Relaxed point defects in AgCuGa2Te2Se2 (C2)

Each is one defect in a periodic cell, named by the atoms that it adds and removes. Nearby atoms may have rearranged, and its site needn't be the most stable one. Unless it was free, the lattice is the bulk crystal's, which may come from another functional.

One Se vacancy (Ag6Cu6Ga12Se11Te12, charge +2), loosely relaxed in r2SCAN+rVV10:
47
Lattice="4.2966 -5.78 8.4896 4.2966 5.78 8.4896 -8.2733 0 8.4436" pbc="T T T"
Ga 0.03 -0.012 4.18
Te 2.004 1.7 4.21
Se 0.043 -1.439 6.141
Cu 2.101 -2.67 6.303
Ga 2.182 3.086 6.405
Te 2.166 -4.102 8.445
Ag 0.12 -0.108 8.356
Ga -4.099 0.015 8.447
Te -2.008 1.576 8.45
Ag 4.252 5.724 8.471
Te 2.252 1.581 8.564
Se -4.122 -1.402 10.43
Se 0.224 4.379 10.476
Cu -2.075 -2.632 10.599
Ga -1.823 3.037 10.61
Cu 2.285 3.145 10.576
Ga 1.552 -3.109 10.731
Se -0.023 -1.337 10.7
Se 4.34 4.376 10.701
Te -1.975 -4.16 12.639
Ag -4.146 0.01 12.639
Te 2.16 1.594 12.595
Ga 0.096 0.021 12.737
Ag 0.172 5.747 12.697
Te -1.938 1.624 12.794
Te 2.312 -4.122 12.905
Ag 4.306 0.177 13.191
Se 0.177 -1.426 14.669
Se -3.995 4.356 14.698
Ga -1.871 -2.743 14.812
Ga 2.253 3.03 14.803
Cu -1.875 3.156 14.833
Se -4.017 -1.481 14.858
Se 0.21 4.394 14.944
Cu 2.234 -2.621 14.967
Se 4.375 -1.469 15.098
Ga -3.897 0.367 16.313
Ag 0.31 -0.127 16.889
Te -1.779 1.613 16.865
Te -1.873 -4.145 17.01
Ga 4.402 0.03 16.994
Te 2.358 1.649 17.021
Cu -1.123 -3.003 19.084
Ga -1.885 3.065 19.058
Se 0.48 -1.343 19.19
Ga 0.311 -0.01 21.214
Te -1.757 1.57 21.196

One Se vacancy (Ag6Cu6Ga12Se11Te12, charge -2), loosely relaxed in r2SCAN+rVV10:
47
Lattice="4.2966 -5.78 8.4896 4.2966 5.78 8.4896 -8.2733 0 8.4436" pbc="T T T"
Te 1.973 1.835 4.109
Ga -0.02 0.081 4.226
Se 0.086 -1.37 6.215
Cu 2.159 -2.744 6.304
Ga 2.083 3.028 6.499
Te -2.016 1.633 8.424
Ga -4.086 0.022 8.492
Ag 0.198 0.038 8.535
Te 2.477 1.463 8.493
Te 2.133 -3.961 8.586
Se -4.141 -1.34 10.548
Se 0.207 4.331 10.474
Cu -2.114 -2.649 10.575
Cu 2.254 2.966 10.554
Ga -1.904 3.067 10.607
Ga 2.371 -2.251 10.79
Se -0.025 -1.412 10.762
Se 4.311 4.374 10.753
Ag 4.267 -0.628 11.455
Te -2.063 -4.209 12.614
Te 2.333 1.438 12.65
Ga 0.124 0.019 12.694
Te 6.243 1.41 12.732
Ag 0.11 5.7 12.724
Te 2.217 -4.121 12.811
Ag -4.185 0.086 12.826
Te -1.902 1.669 12.819
Se 0.152 -1.436 14.679
Se -4.058 4.38 14.726
Ga -1.968 -2.735 14.761
Ga 2.331 3.01 14.777
Cu -1.912 3.226 14.837
Cu 2.393 -2.589 14.863
Se 4.441 -1.246 14.945
Se 0.243 4.361 15.002
Se -3.986 -1.412 15.057
Ag 0.168 -0.01 16.904
Te -1.964 1.665 16.875
Te -1.848 -4.14 17
Ag 8.473 0.019 16.998
Ga 4.487 0.06 17.015
Te 2.363 1.619 17.011
Ga -3.108 -0.762 17.439
Cu -1.928 -2.357 18.875
Ga -1.879 3.03 19.079
Se 0.336 -1.369 19.208
Ga 0.172 -0.005 21.235

One Te vacancy (Ag6Cu6Ga12Se12Te11, charge +2), loosely relaxed in r2SCAN+rVV10:
47
Lattice="4.2966 -5.78 8.4896 4.2966 5.78 8.4896 -8.2733 0 8.4436" pbc="T T T"
Ga 0.112 0.077 4.191
Se 0.226 -1.548 6.046
Cu 2.381 -2.657 6.363
Ga 2.138 3.023 6.374
Ga -1.845 -2.113 7.09
Ag -0.146 -0.172 8.215
Te 2.168 -4.163 8.387
Te -2.117 1.661 8.417
Ga 4.23 0.034 8.456
Ga -4.204 0.096 8.549
Te 2.085 1.514 8.531
Ag 4.141 5.532 8.582
Cu 2.304 3.48 10.059
Se 4.263 -1.421 10.405
Se 0.161 4.44 10.434
Se -4.035 -1.374 10.491
Ga 2.25 -2.807 10.6
Cu -1.989 -2.707 10.589
Se 0.146 -1.484 10.554
Ga -1.893 3.088 10.575
Se 4.369 4.272 10.833
Ga -0.314 -0.402 12.6
Ag 4.627 -0.323 12.641
Te -6.068 1.621 12.615
Te -1.994 -4.205 12.667
Ag -3.752 0.108 12.67
Ag 0.175 5.727 12.718
Te 2.329 -4.17 12.808
Te 6.469 1.614 12.822
Te -1.573 1.791 12.84
Se 0.148 -1.51 14.659
Se -4.021 4.333 14.687
Cu 2.307 -2.632 14.83
Ga -1.964 -2.822 14.878
Se -3.913 -1.333 14.886
Se 4.367 -1.379 14.972
Cu -1.891 3.23 14.974
Se 0.24 4.471 15.044
Ag 0.03 -0.18 16.925
Ga 4.388 0.077 16.934
Te -1.974 1.624 16.914
Te 2.228 1.541 17.008
Te -2.01 -4.196 17.08
Cu -1.864 -2.603 19.076
Ga -1.785 3.04 19.087
Se 0.298 -1.427 19.207
Ga 0.242 -0.01 21.199

One Te vacancy (Ag6Cu6Ga12Se12Te11, charge -2), relaxed in r2SCAN+rVV10:
47
Lattice="4.2966 -5.78 8.4896 4.2966 5.78 8.4896 -8.2733 0 8.4436" pbc="T T T"
Ga 0.142 0.037 4.345
Se 0.16 -1.41 6.226
Cu 2.218 -2.665 6.311
Ga 2.112 3.077 6.424
Te 2.169 -4.198 8.409
Ag 0.034 -0.204 8.536
Ga -4.149 -0.022 8.46
Ga 4.28 -0.009 8.539
Te -2.041 1.578 8.466
Ag 4.302 5.674 8.509
Te 2.179 1.587 8.626
Cu -2.033 -2.735 10.42
Cu 2.291 3.41 10.369
Se -4.098 -1.416 10.518
Se 0.135 4.433 10.521
Ga 2.22 -2.767 10.591
Se 4.255 -1.319 10.599
Ga -1.893 2.982 10.685
Se 0.121 -1.558 10.773
Se 4.391 4.389 10.816
Te -2.135 -4.149 12.616
Ga 0.906 -0.061 12.672
Ag -3.778 0.067 12.715
Ag 3.395 0.489 12.722
Te -6.066 1.633 12.672
Te 2.323 -4.194 12.813
Te -1.444 1.526 12.789
Te 6.214 1.484 12.812
Ag 0.043 5.762 12.866
Ga 2.335 2.829 13.99
Se 0.193 -1.446 14.72
Se -4.01 4.307 14.703
Ga -1.88 -2.716 14.822
Cu -1.869 3.131 14.778
Cu 2.313 -2.657 14.896
Se 4.381 -1.314 14.938
Se -3.973 -1.39 14.952
Se 0.22 4.325 15.044
Te 2.358 1.685 16.731
Te -1.925 1.593 16.877
Ag 0.279 -0.068 16.989
Ga 4.314 0.051 16.98
Te -1.875 -4.115 17.051
Cu -1.922 -2.595 19.119
Ga -1.854 2.989 19.097
Se 0.297 -1.457 19.244
Ga 0.129 -0.037 21.223

One Te vacancy (Ag6Cu6Ga12Se12Te11, charge -1, atomic moments summing to 0.7 μB), relaxed in r2SCAN+rVV10:
47
Lattice="4.2966 -5.78 8.4896 4.2966 5.78 8.4896 -8.2733 0 8.4436" pbc="T T T"
Ga 0.088 0.026 4.305
Se 0.139 -1.43 6.225
Cu 2.212 -2.666 6.299
Ga 2.108 3.088 6.377
Te 2.193 -4.182 8.412
Ga -4.093 -0.058 8.412
Te -2.031 1.585 8.427
Ag 0.039 -0.186 8.523
Ga 4.279 -0.001 8.534
Te 2.173 1.583 8.564
Cu 2.294 3.392 10.305
Cu -1.995 -2.663 10.528
Se -4.09 -1.416 10.491
Se 0.145 4.396 10.529
Ga 2.246 -2.752 10.601
Se 4.236 -1.259 10.636
Ga -1.918 2.978 10.651
Se 0.164 -1.497 10.773
Se 4.377 4.359 10.8
Te -2.127 -4.161 12.636
Te -6.115 1.623 12.639
Ag -3.856 0.042 12.717
Ga 0.794 0.034 12.679
Ag 3.302 0.693 12.733
Te 2.293 -4.186 12.814
Te -1.529 1.519 12.767
Te 6.212 1.488 12.803
Ag 0.039 5.737 12.851
Ga 2.47 2.699 14.369
Se 0.218 -1.417 14.69
Se -4.002 4.295 14.683
Ga -1.875 -2.711 14.821
Cu -1.841 3.118 14.757
Cu 2.326 -2.63 14.877
Se 4.385 -1.286 14.925
Se -3.975 -1.4 14.959
Se 0.306 4.245 14.983
Te -1.922 1.592 16.864
Te 2.392 1.647 16.914
Ag -3.97 5.656 16.939
Te -1.844 -4.153 17.019
Ag 0.262 -0.087 16.972
Ga 4.389 0.011 16.999
Cu -1.957 -2.597 19.084
Ga -1.847 2.979 19.084
Se 0.278 -1.465 19.231
Ga 0.121 -0.044 21.212

One Ga vacancy (Ag6Cu6Ga11Se12Te12, charge -3), loosely relaxed in r2SCAN+rVV10:
47
Lattice="4.2966 -5.78 8.4896 4.2966 5.78 8.4896 -8.2733 0 8.4436" pbc="T T T"
Ag -4.003 0.022 4.187
Te 2.085 1.586 4.185
Ga -0.106 0.075 4.338
Se 0.077 -1.452 6.257
Ga 2.165 3.014 6.368
Cu 2.194 -2.748 6.495
Ga -4.085 0.026 8.439
Te -2.018 1.628 8.38
Te 2.25 1.554 8.547
Ag 0.039 -0.172 8.615
Te 2.084 -4 8.671
Se 4.322 -1.51 10.389
Se -4.076 -1.418 10.422
Se 0.153 4.385 10.413
Cu -1.942 -2.582 10.565
Ga -1.913 3.07 10.571
Cu 2.246 3.11 10.602
Se 0.198 -1.555 10.792
Se 4.326 4.417 10.781
Te -1.979 -4.188 12.629
Te 2.345 -4.011 12.563
Ga 0.089 -0.069 12.601
Ag 4.366 -0.143 12.574
Ag -4.023 -0.054 12.682
Te 2.193 1.558 12.662
Te 6.465 1.635 12.844
Te -1.883 1.662 12.778
Cu 2.279 -2.745 14.732
Se 0.164 -1.43 14.682
Se -4.029 4.381 14.698
Ga -1.911 -2.746 14.826
Ga 2.291 3.01 14.842
Cu -1.893 3.196 14.82
Se -3.964 -1.406 14.942
Se 4.395 -1.433 14.94
Se 0.236 4.395 14.936
Ag 0.153 -0.062 16.909
Ga 4.545 0.074 16.873
Te -1.934 1.686 16.878
Te -1.86 -4.182 17.026
Ga -3.902 -0.045 17.012
Ag 8.409 0.027 16.97
Te 2.346 1.57 17.019
Cu -1.841 -2.572 19.064
Ga -1.902 3.08 19.096
Se 0.292 -1.397 19.207
Ga 0.247 0.023 21.2

One Ga vacancy (Ag6Cu6Ga11Se12Te12, charge -2, atomic moments summing to 0.7 μB), relaxed in r2SCAN+rVV10:
47
Lattice="4.2966 -5.78 8.4896 4.2966 5.78 8.4896 -8.2733 0 8.4436" pbc="T T T"
Te 2.085 1.593 4.178
Ga -0.07 0.056 4.294
Se 0.07 -1.436 6.254
Ga 2.171 3.006 6.374
Cu 2.207 -2.703 6.497
Ga -4.1 0.023 8.433
Te -2.014 1.608 8.352
Ag 0.046 -0.184 8.626
Te 2.243 1.55 8.555
Te 2.103 -3.989 8.705
Se 4.33 -1.512 10.421
Se -4.073 -1.408 10.427
Se 0.153 4.382 10.411
Ga -1.921 3.074 10.546
Cu -1.938 -2.568 10.564
Cu 2.245 3.111 10.6
Se 0.205 -1.553 10.806
Se 4.327 4.407 10.755
Te -1.985 -4.172 12.619
Te 2.288 -4.064 12.589
Ga 0.089 -0.055 12.604
Ag 4.373 -0.116 12.578
Ag -4.033 -0.068 12.702
Te 2.193 1.564 12.654
Ag 0.227 5.747 12.685
Te -1.9 1.657 12.759
Te 6.478 1.642 12.856
Cu 2.3 -2.699 14.729
Se 0.17 -1.422 14.677
Se -4.025 4.376 14.694
Ga -1.895 -2.753 14.827
Ga 2.288 3.001 14.835
Cu -1.892 3.18 14.807
Se 4.416 -1.411 14.941
Se 0.225 4.383 14.936
Se -3.952 -1.407 14.971
Ag 0.163 -0.057 16.913
Ga 4.533 0.086 16.888
Te -1.934 1.675 16.876
Te -1.864 -4.182 17.025
Ga -3.917 -0.044 17.037
Ag 8.407 0.021 16.955
Te 2.348 1.584 17.021
Cu -1.834 -2.581 19.059
Ga -1.891 3.078 19.088
Se 0.289 -1.396 19.195
Ga 0.254 0.016 21.194

One interstitial Se atom (Ag6Cu6Ga12Se13Te12, charge -2), loosely relaxed in r2SCAN+rVV10:
49
Lattice="4.2966 -5.78 8.4896 4.2966 5.78 8.4896 -8.2733 0 8.4436" pbc="T T T"
Ga 0.126 0.022 4.097
Se 0.189 -1.322 6.04
Cu 2.188 -2.605 6.346
Ga 2.279 3.042 6.37
Ag -0.088 0.539 7.877
Te -2.263 2.092 8.342
Ag 4.165 -5.649 8.404
Te 2.009 -4.018 8.498
Ga -3.813 -0.195 8.482
Ga 4.27 -0.038 8.488
Te 2.249 1.625 8.578
Se -1.649 -1.383 8.904
Cu -2.599 -3.063 10.294
Se -4.464 -1.532 10.531
Se 4.569 -1.449 10.452
Se 0.237 4.374 10.545
Se 4.177 4.422 10.6
Ga 2.433 -2.654 10.722
Se 0.814 -0.98 10.739
Cu 2.226 3.039 10.729
Ga -1.816 3.073 10.652
Te -2.006 -4.093 12.517
Te -6.126 1.688 12.544
Ag 0.124 -5.756 12.734
Ag -4.085 -0.113 12.696
Ag 4.21 -0.094 12.656
Te -1.858 1.494 12.718
Te 2.363 -4.16 12.819
Ga 0.346 0.085 12.775
Te 6.408 1.56 12.862
Te 2.282 1.793 12.938
Se 0.176 -1.502 14.566
Cu 2.523 -2.43 14.666
Se -3.945 4.382 14.725
Ga -1.898 -2.8 14.779
Cu -1.93 3.045 14.754
Se 0.085 4.343 14.889
Se -3.959 -1.451 14.956
Se 4.599 -1.31 15.004
Ga 2.278 3.183 15.268
Te -1.758 -4.289 16.925
Te 1.987 0.991 16.893
Te -1.969 1.574 16.877
Ag -0.342 -0.642 17.009
Ga 4.345 0.018 17.063
Cu -1.626 -2.648 18.85
Ga -2.154 2.969 19.103
Se 0.386 -1.444 19.392
Ga 0.269 0.06 21.255

One interstitial Se atom (Ag6Cu6Ga12Se13Te12, charge -1, atomic moments summing to 0.7 μB), relaxed in r2SCAN+rVV10:
49
Lattice="4.2966 -5.78 8.4896 4.2966 5.78 8.4896 -8.2733 0 8.4436" pbc="T T T"
Ga 0.126 0.051 4.169
Se 0.196 -1.318 6.097
Cu 2.21 -2.595 6.337
Ga 2.234 3.066 6.312
Ag 4.226 -5.641 8.437
Ga -3.866 -0.178 8.412
Ag 0.111 0.184 8.372
Te -2.077 1.89 8.361
Te 2.05 -4.019 8.477
Te 2.31 1.664 8.537
Se -1.753 -1.545 8.776
Cu -2.689 -3.11 10.252
Se 4.52 -1.398 10.429
Se -4.452 -1.459 10.521
Se 0.222 4.388 10.512
Ga -1.83 3.075 10.629
Se 4.199 4.469 10.649
Ga 2.426 -2.636 10.698
Cu 2.233 3.102 10.659
Se 0.551 -1.213 10.872
Te -2.011 -4.096 12.49
Te -6.121 1.682 12.528
Ag 0.174 -5.698 12.666
Ag -4.042 -0.078 12.695
Ag 4.274 -0.115 12.687
Te -1.835 1.529 12.727
Te 2.388 -4.111 12.833
Ga 0.349 0.107 12.816
Te 2.316 1.763 12.805
Te 6.43 1.582 12.851
Ga -1.888 -2.763 14.742
Se 0.157 -1.419 14.697
Cu -1.958 3.097 14.735
Se -3.985 4.409 14.734
Cu 2.37 -2.449 14.771
Se 0.07 4.378 14.802
Se -3.948 -1.427 14.937
Se 4.52 -1.351 14.999
Ga 2.25 3.165 15.073
Te 2.017 0.997 16.824
Te -1.715 -4.242 16.889
Ga -3.948 0.007 16.891
Te -1.945 1.651 16.873
Ga 4.389 0.025 17.031
Ag -0.344 -0.552 17.136
Cu -1.703 -2.647 18.853
Ga -2.141 3.013 19.112
Se 0.355 -1.499 19.415
Ga 0.269 0.059 21.251

One interstitial Te atom (Ag6Cu6Ga12Se12Te13, charge -2), loosely relaxed in r2SCAN+rVV10:
49
Lattice="4.2966 -5.78 8.4896 4.2966 5.78 8.4896 -8.2733 0 8.4436" pbc="T T T"
Se 0.532 -1.135 2.322
Te 2.041 1.699 4.319
Ga 0.046 0.003 4.445
Se 0.154 -1.39 6.421
Ga 2.469 3.059 6.505
Cu 2.103 -2.786 6.622
Te -2.132 1.667 8.409
Ga -4.151 0.048 8.576
Ag 0.058 0.078 8.603
Te 2.329 1.632 8.639
Te 2.164 -4.001 8.844
Se -0.001 4.234 10.156
Se 4.408 -1.234 10.437
Cu -1.915 -2.824 10.512
Se -3.876 -1.427 10.503
Cu 3.205 3.044 10.51
Ga -2.063 3.066 10.604
Se 0.048 -1.442 10.715
Ga 2.279 -2.437 11.163
Ag 3.999 0.908 12.016
Te 1.791 2.507 12.49
Ag -0.091 5.321 12.519
Te -2.053 -4.278 12.654
Ag -4.093 0.026 12.668
Te 2.071 -4.552 12.814
Ga 0.259 -0.067 12.752
Te -1.871 1.569 12.781
Te 6.473 1.62 12.915
Te 2.582 -0.926 13.577
Se -3.708 4.295 14.698
Cu 1.575 -2.934 14.767
Se -0.408 -1.585 14.762
Cu -1.638 3.106 14.786
Ga -2.302 -2.936 14.913
Se -4.212 -1.419 14.885
Se 5.299 -0.911 14.934
Ga 2.351 3.155 14.888
Se 0.274 4.485 15.09
Ga -3.905 -0.007 16.826
Ag 0.148 -0.207 16.9
Ag 8.323 -0.129 16.897
Ga 4.512 0.1 16.943
Te 2.313 1.501 16.899
Te -1.855 1.665 16.906
Te -2.011 -4.259 17.141
Cu -1.949 -2.648 19.117
Se 0.154 -1.449 19.231
Ga -1.619 3.036 19.17
Ga 0.204 -0.077 21.231

One interstitial Te atom (Ag6Cu6Ga12Se12Te13, charge -1, atomic moments summing to 0.7 μB), loosely relaxed in r2SCAN+rVV10:
49
Lattice="4.2966 -5.78 8.4896 4.2966 5.78 8.4896 -8.2733 0 8.4436" pbc="T T T"
Se 0.494 -1.138 2.32
Te 2.08 1.708 4.325
Ga 0.088 0.032 4.432
Se 0.157 -1.361 6.409
Ga 2.466 3.072 6.521
Cu 2.098 -2.756 6.575
Te -2.1 1.721 8.411
Ga -4.108 0.059 8.56
Ag 0.073 0.12 8.575
Te 2.353 1.626 8.651
Te 2.179 -4.031 8.756
Se 4.436 -1.298 10.4
Se 0.086 4.295 10.352
Cu -1.966 -2.863 10.499
Se -3.888 -1.428 10.486
Cu 3.119 3.084 10.537
Se 0 -1.488 10.628
Ga -1.995 3.089 10.635
Ga 2.263 -2.452 10.983
Ag 4.047 0.86 11.914
Te 1.839 2.382 12.542
Ag -4.08 0.014 12.65
Te -2.066 -4.267 12.657
Ga 0.061 -0.196 12.695
Ag -0.008 5.463 12.672
Te 2.163 -4.393 12.822
Te -1.872 1.585 12.803
Te 6.465 1.608 12.918
Te 2.44 -0.794 13.478
Se -3.727 4.308 14.698
Cu 1.551 -2.857 14.773
Se -0.448 -1.559 14.789
Cu -1.66 3.107 14.832
Ga -2.319 -2.962 14.919
Se -4.197 -1.419 14.874
Ga 2.39 3.14 14.92
Se 5.065 -1.106 14.993
Se 0.297 4.444 15.1
Ga -3.899 -0.014 16.819
Ag 0.151 -0.19 16.931
Ag 8.375 -0.12 16.891
Te 2.336 1.456 16.911
Te -1.86 1.658 16.927
Ga 4.532 0.048 17.002
Te -1.972 -4.27 17.141
Cu -1.888 -2.666 19.113
Se 0.2 -1.454 19.235
Ga -1.643 3.042 19.176
Ga 0.202 -0.077 21.224

Se in place of one Ag atom (Ag5Cu6Ga12Se13Te12, charge +3), loosely relaxed in r2SCAN+rVV10:
48
Lattice="4.2966 -5.78 8.4896 4.2966 5.78 8.4896 -8.2733 0 8.4436" pbc="T T T"
Ga 0.075 0.109 4.403
Se 0.107 -1.418 6.295
Cu 2.2 -2.67 6.4
Ga 2.159 3.058 6.385
Te 2.077 -4.19 8.424
Te -2.132 1.622 8.376
Ga -4.016 -0.173 8.456
Se -8.135 -0.004 8.481
Ag 0.072 0.009 8.502
Ga 4.279 0.05 8.472
Te 2.243 1.681 8.591
Se 4.327 -1.43 10.416
Se -4.042 -1.467 10.474
Se 0.103 4.289 10.462
Cu -1.929 -2.641 10.616
Ga -2.008 3.016 10.59
Ga 2.251 -2.701 10.684
Se 0.162 -1.399 10.727
Cu 2.277 3.186 10.669
Se 4.329 4.427 10.897
Te -1.943 -4.198 12.619
Te -6.127 1.647 12.646
Ag -4.044 -0.084 12.675
Ag 4.339 -0.11 12.665
Ga 0.155 0.035 12.702
Te 2.242 1.601 12.655
Ag 0.147 5.632 12.703
Te 2.248 -4.186 12.815
Te -1.92 1.611 12.77
Te 6.436 1.633 12.793
Se -4.008 4.43 14.524
Ga -1.966 -2.659 14.711
Se 0.146 -1.388 14.707
Cu 2.225 -2.633 14.821
Ga 2.33 3.013 14.831
Cu -1.979 3.18 14.783
Se 4.361 -1.46 14.912
Se -4.022 -1.389 14.948
Se 0.224 4.285 14.946
Te -1.932 1.661 16.849
Ga 4.369 -0.189 16.94
Ag 0.266 0.064 16.899
Te -1.759 -4.174 17.017
Te 2.511 1.641 17.057
Cu -1.871 -2.621 19.068
Se 0.234 -1.393 19.097
Ga -1.846 3.038 19.052
Ga 0.231 0.093 21.02

Se in place of one Ag atom (Ag5Cu6Ga12Se13Te12, charge +1), loosely relaxed in r2SCAN+rVV10:
48
Lattice="4.2966 -5.78 8.4896 4.2966 5.78 8.4896 -8.2733 0 8.4436" pbc="T T T"
Ga 0.073 0.023 4.357
Cu 2.215 -2.622 6.256
Se 0.098 -1.428 6.312
Ga 2.265 3.074 6.314
Te 2.148 -4.123 8.36
Ga -4.086 -0.092 8.415
Te -2.094 1.593 8.366
Ag 0.083 -0.035 8.527
Ga 4.289 0.025 8.472
Te 2.248 1.631 8.502
Se 4.331 -5.365 9.31
Se -4.056 -1.446 10.423
Se 4.331 -1.429 10.425
Se 0.125 4.329 10.422
Ga 2.232 -2.705 10.629
Cu -1.944 -2.637 10.558
Ga -1.979 3.027 10.554
Cu 2.17 3.057 10.603
Se 0.149 -1.403 10.752
Se 4.31 4.185 11.001
Te -1.988 -4.196 12.575
Ag -4.047 -0.055 12.641
Te -6.163 1.629 12.59
Ag 4.334 -0.111 12.689
Ga 0.12 0.02 12.727
Te 2.206 1.572 12.667
Ag 0.124 5.66 12.691
Te 2.272 -4.208 12.769
Te -1.919 1.647 12.762
Ga -1.963 -2.719 14.692
Se 0.149 -1.444 14.679
Se -4.05 4.517 14.701
Cu 2.263 -2.667 14.796
Ga 2.311 3.023 14.832
Cu -2.03 3.218 14.781
Se 4.405 -1.487 14.923
Se -3.991 -1.383 14.912
Se 0.199 4.301 14.934
Ag 0.235 0.011 16.847
Te -1.938 1.638 16.807
Ga 4.421 -0.106 16.894
Te -1.741 -4.055 16.99
Te 2.448 1.604 17.019
Ga -1.804 2.97 19.027
Cu -1.793 -2.552 19.07
Se 0.297 -1.36 19.114
Ga 0.263 -0.042 21.141
Te -1.783 1.57 21.205

Se in place of one Cu atom (Ag6Cu5Ga12Se13Te12, charge +1), loosely relaxed in r2SCAN+rVV10:
48
Lattice="4.2966 -5.78 8.4896 4.2966 5.78 8.4896 -8.2733 0 8.4436" pbc="T T T"
Ga 0.092 0.101 4.342
Se 0.127 -1.416 6.246
Ga 2.179 3.027 6.329
Cu 2.206 -2.678 6.385
Te -2.07 1.617 8.344
Te 2.171 -4.243 8.404
Ga -4.098 0.01 8.443
Ag 0.141 0.044 8.412
Ga 4.22 0.037 8.373
Te 2.273 1.704 8.52
Se 4.248 -1.414 10.344
Se -3.987 -1.423 10.416
Se -0.218 4.444 10.422
Ga -2.165 3.002 10.529
Ga 2.218 -2.766 10.563
Cu -1.896 -2.654 10.615
Se 0.171 -1.4 10.629
Se 4.62 4.444 10.828
Se 2.296 3.587 11.386
Te -1.981 -4.183 12.644
Ag 4.454 -0.175 12.581
Ga 0.044 -0.036 12.607
Te -6.149 1.67 12.567
Ag -4.058 -0.055 12.654
Te -1.912 1.65 12.748
Ag 0.156 5.695 12.737
Te 2.283 -4.155 12.768
Te 2.294 1.526 12.918
Se 0.161 -1.419 14.611
Se -4.004 4.354 14.642
Ga -1.936 -2.763 14.81
Cu 2.272 -2.615 14.792
Cu -1.91 3.146 14.824
Se -3.988 -1.426 14.885
Se 4.384 -1.414 14.911
Ga 2.315 3.143 15.026
Se 0.204 4.357 14.976
Te -1.923 1.57 16.824
Ag 0.199 -0.115 16.872
Ga 4.376 -0.006 16.885
Ag -3.968 5.618 16.933
Te -1.87 -4.186 17.009
Te 2.329 1.582 17.081
Cu -1.952 -2.611 19.005
Ga -1.662 2.916 19.021
Se 0.14 -1.399 19.163
Ga 0.267 -0.008 21.167
Te -1.776 1.602 21.251

Se in place of one Ga atom (Ag6Cu6Ga11Se13Te12, charge +1), loosely relaxed in r2SCAN+rVV10:
48
Lattice="4.2966 -5.78 8.4896 4.2966 5.78 8.4896 -8.2733 0 8.4436" pbc="T T T"
Te 2.124 1.566 4.24
Ga 0.015 0.035 4.29
Se 0.083 -1.431 6.233
Cu 2.16 -2.695 6.325
Ga 2.236 3.095 6.343
Te 2.15 -4.151 8.434
Ga -4.09 0.036 8.449
Te -2.004 1.588 8.398
Ag 0.183 -0.032 8.45
Te 2.276 1.705 8.59
Se -4.038 -1.456 10.375
Se 0.133 4.323 10.432
Cu -1.908 -2.635 10.554
Ga -1.977 3.037 10.563
Ga 2.191 -2.795 10.672
Se 4.29 -1.554 10.74
Se 0.172 -1.391 10.719
Cu 2.259 3.175 10.658
Se 4.343 4.445 10.762
Ag -3.991 -0.071 12.548
Te -1.951 -4.177 12.587
Ga 0.157 0.016 12.707
Te 2.225 1.608 12.677
Ag 0.118 5.629 12.676
Te -1.894 1.636 12.755
Te 6.444 1.59 12.758
Te 2.223 -4.202 12.857
Ag 4.306 -0.108 12.887
Se -3.997 4.444 14.633
Se -4.013 -1.513 14.709
Se 0.151 -1.39 14.702
Cu -1.871 3.276 14.7
Ga -1.899 -2.771 14.782
Cu 2.225 -2.637 14.867
Ga 2.305 3.026 14.862
Se 0.248 4.378 14.972
Se 4.396 -1.494 15.062
Te -1.895 1.839 16.8
Se -3.883 -0.031 16.924
Ag 0.094 0.003 16.94
Ag -3.985 5.739 16.913
Te -1.839 -4.133 17.016
Ga 4.408 0.011 16.971
Te 2.331 1.58 17.031
Cu -1.875 -2.687 19.142
Ga -1.878 3.124 19.1
Se 0.238 -1.42 19.159
Ga 0.263 0.039 21.104

Te in place of one Ag atom (Ag5Cu6Ga12Se12Te13, charge +3), loosely relaxed in r2SCAN+rVV10:
48
Lattice="4.2966 -5.78 8.4896 4.2966 5.78 8.4896 -8.2733 0 8.4436" pbc="T T T"
Ga 0.063 0.117 4.48
Ga 2.112 3.056 6.333
Cu 2.211 -2.666 6.421
Se 0.114 -1.424 6.351
Te 2.119 -4.204 8.448
Te -2.104 1.636 8.39
Ga -3.993 -0.152 8.466
Ag 0.096 0.038 8.533
Ga 4.262 0.06 8.477
Te 2.251 1.735 8.574
Se 4.336 -1.416 10.42
Se -4.024 -1.451 10.489
Se 0.095 4.321 10.46
Cu -1.908 -2.627 10.602
Ga -2.005 3.03 10.6
Ga 2.275 -2.701 10.698
Se 0.188 -1.399 10.721
Cu 2.254 3.215 10.66
Se 4.358 4.396 11.016
Te -1.929 -4.189 12.597
Te -6.15 1.632 12.621
Te 2.224 1.619 12.649
Ag -4.037 -0.062 12.694
Ag 4.325 -0.084 12.654
Ga 0.156 0.03 12.698
Ag 0.156 5.631 12.713
Te 2.246 -4.176 12.84
Te -1.908 1.627 12.792
Te 6.446 1.624 12.824
Se -4.034 4.385 14.356
Ga -1.974 -2.67 14.708
Se 0.138 -1.403 14.689
Cu 2.233 -2.614 14.839
Ga 2.328 3.013 14.841
Cu -1.971 3.2 14.833
Se 4.35 -1.415 14.916
Se -4.019 -1.382 14.957
Se 0.23 4.303 14.961
Ag 0.228 0.068 16.845
Ga 4.355 -0.13 16.947
Te -1.95 1.67 16.881
Te -3.867 5.426 16.909
Te -1.757 -4.204 16.995
Te 2.459 1.637 17.051
Cu -1.881 -2.639 19.034
Se 0.219 -1.398 19.035
Ga -1.809 3.026 19.098
Ga 0.237 0.13 20.916
